Relaxed structures from a DFT study of CCHC adsorbed on Ru(0001)

They can include metastable forms and reference structures, such as a clean host or a free molecule. Learned potentials proposed many of the starting structures, and made any amorphous part.

A slab (C3HRu64), relaxed in rev-vdW-DF2 with the first 32 atoms held:
68
Lattice="10.8425 0 0 -5.4212 9.3898 0 0 0 22.5" pbc="T T F"
Ru 0 1.565 6
Ru 2.711 1.565 6
Ru 5.421 1.565 6
Ru 8.132 1.565 6
Ru -1.355 3.912 6
Ru 1.355 3.912 6
Ru 4.066 3.912 6
Ru 6.777 3.912 6
Ru -2.711 6.26 6
Ru 0 6.26 6
Ru 2.711 6.26 6
Ru 5.421 6.26 6
Ru -4.066 8.607 6
Ru -1.355 8.607 6
Ru 1.355 8.607 6
Ru 4.066 8.607 6
Ru 1.355 0.783 8.138
Ru 4.066 0.783 8.138
Ru 6.777 0.783 8.138
Ru 9.487 0.783 8.138
Ru 0 3.13 8.138
Ru 2.711 3.13 8.138
Ru 5.421 3.13 8.138
Ru 8.132 3.13 8.138
Ru -1.355 5.477 8.138
Ru 1.355 5.477 8.138
Ru 4.066 5.477 8.138
Ru 6.777 5.477 8.138
Ru -2.711 7.825 8.138
Ru 0 7.825 8.138
Ru 2.711 7.825 8.138
Ru 5.421 7.825 8.138
Ru 0.043 1.585 10.237
Ru 8.113 1.582 10.242
Ru 4.08 8.572 10.245
Ru 2.727 1.558 10.264
Ru 5.43 1.569 10.267
Ru -1.368 3.902 10.282
Ru 1.367 3.919 10.266
Ru 4.065 3.905 10.274
Ru 6.796 3.895 10.289
Ru -2.706 6.255 10.275
Ru 0.006 6.252 10.272
Ru 2.724 6.256 10.265
Ru 5.422 6.269 10.29
Ru -4.076 8.595 10.285
Ru -1.349 8.605 10.273
Ru 1.362 8.601 10.291
Ru 1.403 0.807 12.324
Ru 4.078 0.781 12.337
Ru 9.558 0.823 12.256
Ru 2.703 3.116 12.328
Ru 0.045 3.157 12.321
Ru 5.39 3.154 12.336
Ru 4.072 5.432 12.336
Ru -1.368 5.45 12.339
Ru 1.365 5.488 12.336
Ru 6.775 5.472 12.344
Ru -2.736 7.822 12.337
Ru 0.008 7.821 12.335
Ru 6.71 0.734 12.41
Ru 2.642 7.784 12.409
Ru 8.138 3.141 12.473
Ru 5.44 7.82 12.47
C 8.139 1.412 13.641
C 3.944 8.684 13.639
C 9.106 0.557 14.331
H 9.733 0.919 15.153

A slab (C3HRu64), relaxed in rev-vdW-DF2 with the first 32 atoms held:
68
Lattice="10.8425 0 0 -5.4212 9.3898 0 0 0 22.5" pbc="T T F"
Ru 0 1.565 6
Ru 2.711 1.565 6
Ru 5.421 1.565 6
Ru 8.132 1.565 6
Ru -1.355 3.912 6
Ru 1.355 3.912 6
Ru 4.066 3.912 6
Ru 6.777 3.912 6
Ru -2.711 6.26 6
Ru 0 6.26 6
Ru 2.711 6.26 6
Ru 5.421 6.26 6
Ru -4.066 8.607 6
Ru -1.355 8.607 6
Ru 1.355 8.607 6
Ru 4.066 8.607 6
Ru 1.355 0.783 8.138
Ru 4.066 0.783 8.138
Ru 6.777 0.783 8.138
Ru 9.487 0.783 8.138
Ru 0 3.13 8.138
Ru 2.711 3.13 8.138
Ru 5.421 3.13 8.138
Ru 8.132 3.13 8.138
Ru -1.355 5.477 8.138
Ru 1.355 5.477 8.138
Ru 4.066 5.477 8.138
Ru 6.777 5.477 8.138
Ru -2.711 7.825 8.138
Ru 0 7.825 8.138
Ru 2.711 7.825 8.138
Ru 5.421 7.825 8.138
Ru -2.711 6.226 10.241
Ru -4.098 8.626 10.235
Ru -1.326 8.624 10.241
Ru 0.001 1.569 10.266
Ru 2.736 1.553 10.285
Ru 5.416 1.555 10.287
Ru 8.146 1.557 10.276
Ru -1.359 3.907 10.267
Ru 1.361 3.906 10.274
Ru 4.075 3.907 10.273
Ru 6.782 3.922 10.287
Ru 5.444 6.244 10.285
Ru 0.004 6.258 10.295
Ru 2.719 6.258 10.274
Ru 1.358 8.613 10.267
Ru 4.062 8.604 10.266
Ru 1.317 0.803 12.322
Ru 6.815 0.806 12.333
Ru 9.501 0.774 12.332
Ru -0.003 3.14 12.335
Ru 2.729 3.105 12.337
Ru 8.131 3.084 12.333
Ru 1.356 5.477 12.336
Ru 4.097 5.474 12.337
Ru 2.7 7.822 12.335
Ru 5.384 7.848 12.322
Ru -2.776 7.862 12.257
Ru 5.425 3.128 12.35
Ru -1.281 5.438 12.41
Ru 0.07 7.78 12.41
Ru 4.063 0.795 12.47
Ru 6.764 5.473 12.47
C -2.579 6.335 13.641
C -1.355 8.456 13.641
C -2.326 7.602 14.329
H -2.955 7.966 15.149
